Relaxed structures: Fm-3m SrO(100) on F-43m CuI(100)

5 cells of SrO(100) on 4 of CuI(100), with [031] along [01-1]; the film is strained by +4.0% and +4.0% in the plane and −1.8% along its normal. The learned potential PET-MAD placed the film on the substrate, for up to three pairs of terminations. DFT then relaxed up to 6 Å on each side of the interface, with the rest of the substrate held and the rest of the film rigid, and the same atoms of each slab alone.

The interface (28 Cu, 28 I, 35 O and 35 Sr atoms), relaxed in r2SCAN+rVV10:
126
Lattice="0 8.4643 0 -8.4643 0 0 0 0 50.4" pbc="T T F"
I -0.122 2.044 6.905
I -4.119 2.051 6.917
I -8.351 6.284 6.917
I -4.354 6.276 6.905
Cu -6.357 2.865 7.715
Cu -2.124 7.097 7.715
Cu -8.445 4.155 8.4
Cu -4.258 4.162 8.406
Cu -4.213 8.387 8.4
Cu -0.026 8.394 8.406
I -2.119 4.219 10.005
I -6.351 8.452 10.005
I -6.352 4.225 10.061
I -2.12 8.457 10.061
Cu -6.348 2.116 11.529
Cu -2.116 2.116 11.529
Cu -6.348 6.348 11.529
Cu -2.116 6.348 11.529
I -4.232 2.116 13.026
I 0 2.116 13.026
I -4.232 6.348 13.026
I 0 6.348 13.026
Cu -4.232 0 14.522
Cu 0 0 14.522
Cu -4.232 4.232 14.522
Cu 0 4.232 14.522
I -6.348 0 16.018
I -2.116 0 16.018
I -6.348 4.232 16.018
I -2.116 4.232 16.018
Cu -6.348 2.116 17.515
Cu -2.116 2.116 17.515
Cu -6.348 6.348 17.515
Cu -2.116 6.348 17.515
I -4.232 2.116 19.011
I 0 2.116 19.011
I -4.232 6.348 19.011
I 0 6.348 19.011
Cu -4.232 0 20.507
Cu 0 0 20.507
Cu -4.232 4.232 20.507
Cu 0 4.232 20.507
I -6.36 0.039 21.995
I -2.103 0.024 22.016
I -6.35 4.21 21.989
I -2.112 4.2 22.002
Cu -6.403 6.338 23.423
Cu -1.959 6.311 23.452
Cu -6.276 2.134 23.56
Cu -2.216 2.134 23.584
I -4.183 6.78 24.751
I -0.017 1.867 24.972
I -4.272 2.43 25.141
I -8.392 6.091 25.083
Cu -8.161 3.896 26.488
Cu -4.662 5.444 26.663
Sr -0.521 1.097 28.327
Sr -5.544 2.696 28.339
Sr -3.791 8.081 28.307
O -8.114 3.744 28.365
Sr -2.181 4.505 28.377
O -4.773 5.167 28.436
Sr -7.344 6.394 28.362
O -6.401 0.292 28.496
O -2.971 1.974 28.524
O -1.358 7.127 28.503
O -2.18 4.543 30.843
O -3.877 7.907 30.846
Sr -6.409 0.31 30.9
O -0.472 1.188 30.863
Sr -3.009 2.011 30.91
O -5.585 2.852 30.859
Sr -8.084 3.692 30.867
Sr -4.745 5.389 30.877
O -7.254 6.22 30.857
Sr -1.364 7.085 30.898
O -6.414 0.31 33.406
Sr -0.489 1.157 33.406
O -3.028 2.003 33.406
Sr -5.568 2.85 33.406
O -8.107 3.696 33.406
Sr -2.182 4.543 33.406
O -4.721 5.389 33.406
Sr -7.261 6.235 33.406
O -1.336 7.082 33.406
Sr -3.875 7.928 33.406
Sr -6.414 0.31 35.934
O -0.489 1.157 35.934
Sr -3.028 2.003 35.934
O -5.568 2.85 35.934
Sr -8.107 3.696 35.934
O -2.182 4.543 35.934
Sr -4.721 5.389 35.934
O -7.261 6.235 35.934
Sr -1.336 7.082 35.934
O -3.875 7.928 35.934
O -6.414 0.31 38.463
Sr -0.489 1.157 38.463
O -3.028 2.003 38.463
Sr -5.568 2.85 38.463
O -8.107 3.696 38.463
Sr -2.182 4.543 38.463
O -4.721 5.389 38.463
Sr -7.261 6.235 38.463
O -1.336 7.082 38.463
Sr -3.875 7.928 38.463
Sr -6.412 0.313 40.996
O -0.496 1.154 41.003
Sr -3.026 2.006 40.996
O -5.574 2.846 41.003
Sr -8.105 3.699 40.996
O -2.189 4.539 41.003
Sr -4.719 5.391 40.996
O -7.267 6.232 41.003
Sr -1.333 7.084 40.996
O -3.881 7.925 41.003
O -6.417 0.3 43.434
O -3.031 1.993 43.434
O -8.109 3.686 43.434
O -4.724 5.379 43.434
O -1.338 7.072 43.434
Sr -0.491 1.155 43.484
Sr -5.57 2.848 43.484
Sr -2.184 4.541 43.484
Sr -7.263 6.234 43.484
Sr -3.877 7.927 43.484

The strained slab of Fm-3m SrO(100) alone (35 O and 35 Sr atoms), relaxed in r2SCAN+rVV10:
70
Lattice="0 8.4643 0 -8.4643 0 0 0 0 28.8" pbc="T T F"
O -6.408 0.31 6.91
Sr -0.483 1.168 6.862
O -3.021 2.006 6.91
Sr -5.563 2.865 6.862
O -8.099 3.699 6.91
Sr -2.177 4.553 6.862
O -4.714 5.389 6.91
Sr -7.256 6.249 6.862
O -1.328 7.086 6.91
Sr -3.87 7.942 6.862
Sr -6.408 0.322 9.348
O -0.483 1.167 9.324
Sr -3.022 2.015 9.347
O -5.562 2.86 9.324
Sr -8.101 3.707 9.348
O -2.176 4.552 9.324
Sr -4.715 5.401 9.348
O -7.255 6.245 9.324
Sr -1.329 7.093 9.348
O -3.869 7.938 9.324
O -6.407 0.322 11.873
Sr -0.482 1.169 11.873
O -3.021 2.015 11.873
Sr -5.561 2.861 11.873
O -8.1 3.708 11.873
Sr -2.175 4.554 11.873
O -4.714 5.401 11.873
Sr -7.254 6.247 11.873
O -1.329 7.094 11.873
Sr -3.868 7.94 11.873
Sr -6.407 0.322 14.401
O -0.482 1.169 14.401
Sr -3.021 2.015 14.401
O -5.561 2.861 14.401
Sr -8.1 3.708 14.401
O -2.175 4.554 14.401
Sr -4.714 5.401 14.401
O -7.254 6.247 14.401
Sr -1.329 7.094 14.401
O -3.868 7.94 14.401
O -6.407 0.322 16.93
Sr -0.482 1.169 16.93
O -3.021 2.015 16.93
Sr -5.561 2.861 16.93
O -8.1 3.708 16.93
Sr -2.175 4.554 16.93
O -4.714 5.401 16.93
Sr -7.254 6.247 16.93
O -1.329 7.094 16.93
Sr -3.868 7.94 16.93
Sr -6.405 0.325 19.463
O -0.489 1.165 19.47
Sr -3.019 2.018 19.463
O -5.567 2.858 19.47
Sr -8.098 3.71 19.463
O -2.182 4.551 19.47
Sr -4.712 5.403 19.463
O -7.26 6.244 19.47
Sr -1.326 7.096 19.463
O -3.874 7.937 19.47
O -6.41 0.312 21.901
O -3.024 2.005 21.901
O -8.102 3.698 21.901
O -4.717 5.391 21.901
O -1.331 7.083 21.901
Sr -0.484 1.167 21.951
Sr -5.563 2.86 21.951
Sr -2.177 4.553 21.951
Sr -7.256 6.246 21.951
Sr -3.87 7.939 21.951

The interface (28 Cu, 28 I, 35 O and 35 Sr atoms), relaxed in r2SCAN+rVV10:
126
Lattice="0 8.4643 0 -8.4643 0 0 0 0 53.76" pbc="T T F"
I -0.016 2.108 6.977
I -4.248 6.34 6.977
Cu -0.004 0.801 9.08
Cu -0.004 3.424 9.075
Cu -4.236 5.033 9.08
Cu -4.236 7.657 9.075
I -6.351 0.002 10.297
I -6.354 4.23 10.297
I -2.119 4.234 10.297
I -2.121 8.462 10.297
Cu -6.338 2.115 11.803
Cu -2.122 2.115 11.799
Cu -6.355 6.347 11.799
Cu -2.106 6.347 11.803
I -4.232 2.116 13.303
I 0 2.116 13.303
I -4.232 6.348 13.303
I 0 6.348 13.303
Cu -4.232 0 14.799
Cu 0 0 14.799
Cu -4.232 4.232 14.799
Cu 0 4.232 14.799
I -6.348 0 16.295
I -2.116 0 16.295
I -6.348 4.232 16.295
I -2.116 4.232 16.295
Cu -6.348 2.116 17.792
Cu -2.116 2.116 17.792
Cu -6.348 6.348 17.792
Cu -2.116 6.348 17.792
I -4.232 2.116 19.288
I 0 2.116 19.288
I -4.232 6.348 19.288
I 0 6.348 19.288
Cu -4.232 0 20.784
Cu 0 0 20.784
Cu -4.232 4.232 20.784
Cu 0 4.232 20.784
I -6.348 0 22.28
I -2.116 0 22.28
I -6.348 4.232 22.28
I -2.116 4.232 22.28
Cu -6.339 2.121 23.803
Cu -2.136 2.111 23.8
Cu -6.343 6.344 23.779
Cu -2.141 6.354 23.776
I -0.012 6.327 25.236
I -0.009 2.127 25.326
I -4.242 6.359 25.279
I -4.238 2.119 25.365
Cu -7.65 8.457 26.441
Cu -5.128 0.009 26.53
Cu -3.37 4.239 26.522
Cu -0.871 4.221 26.514
I -2.1 4.784 28.624
I -6.47 7.962 28.587
Sr -6.252 1.334 31.615
Sr -2.875 2.95 31.612
Sr -7.938 4.666 31.607
Sr -4.559 6.377 31.605
Sr -1.17 8.088 31.608
O -3.689 0.46 31.683
O -0.318 2.14 31.686
O -5.416 3.835 31.677
O -2.02 5.543 31.663
O -7.09 7.215 31.667
Sr -3.716 0.446 34.111
O -6.251 1.299 34.091
Sr -0.329 2.145 34.113
O -2.867 2.993 34.089
Sr -5.402 3.842 34.111
O -7.949 4.686 34.081
Sr -2.018 5.528 34.103
O -4.558 6.376 34.08
Sr -7.1 7.226 34.104
O -1.169 8.066 34.083
O -3.713 0.452 36.631
Sr -6.252 1.298 36.631
O -0.327 2.145 36.631
Sr -2.866 2.991 36.631
O -5.406 3.838 36.631
Sr -7.945 4.684 36.631
O -2.02 5.53 36.631
Sr -4.559 6.377 36.631
O -7.099 7.223 36.631
Sr -1.174 8.07 36.631
Sr -3.713 0.452 39.16
O -6.252 1.298 39.16
Sr -0.327 2.145 39.16
O -2.866 2.991 39.16
Sr -5.406 3.838 39.16
O -7.945 4.684 39.16
Sr -2.02 5.53 39.16
O -4.559 6.377 39.16
Sr -7.099 7.223 39.16
O -1.174 8.07 39.16
O -3.713 0.452 41.688
Sr -6.252 1.298 41.688
O -0.327 2.145 41.688
Sr -2.866 2.991 41.688
O -5.406 3.838 41.688
Sr -7.945 4.684 41.688
O -2.02 5.53 41.688
Sr -4.559 6.377 41.688
O -7.099 7.223 41.688
Sr -1.174 8.07 41.688
Sr -3.711 0.454 44.222
O -6.259 1.295 44.229
Sr -0.325 2.147 44.222
O -2.873 2.988 44.229
Sr -5.403 3.84 44.222
O -7.952 4.681 44.229
Sr -2.018 5.533 44.222
O -4.566 6.374 44.229
Sr -7.096 7.226 44.222
O -1.18 8.067 44.229
O -3.715 0.442 46.66
Sr -6.254 1.297 46.71
O -0.33 2.135 46.66
Sr -2.869 2.99 46.71
O -5.408 3.828 46.66
Sr -7.947 4.683 46.71
O -2.022 5.52 46.66
Sr -4.561 6.375 46.71
O -7.101 7.213 46.66
Sr -1.176 8.068 46.71
